Relaxed point defects in YZrNi2 (Pmn21)

Each is one defect in a periodic cell, named by the atoms that it adds and removes. Nearby atoms may have rearranged, and its site needn't be the most stable one. Unless it was free, the lattice is the bulk crystal's, which may come from another functional.

One interstitial He atom (HeNi8Y4Zr4), relaxed in r2SCAN with the lattice free:
17
Lattice="4.2659 0.0301 5.1634 8.5318 0 0 -21.3294 6.7175 0.0391" pbc="T T T"
Ni -2.162 1.684 0.786
Ni 2.162 1.684 0.786
Y -12.798 6.127 0.765
Y -17.064 6.26 0.804
Zr -4.266 2.919 1.941
Zr 0 2.988 1.912
Ni -10.665 4.574 1.935
Ni -6.399 4.574 1.935
He 0 0.751 2.408
Y 2.204 0.486 3.393
Y 6.327 0.486 3.393
Ni -8.532 5.097 3.359
Ni -12.798 4.951 3.455
Ni 4.266 2.164 4.534
Zr -6.409 3.808 4.497
Zr -2.123 3.808 4.497
Ni 0 2.235 4.582
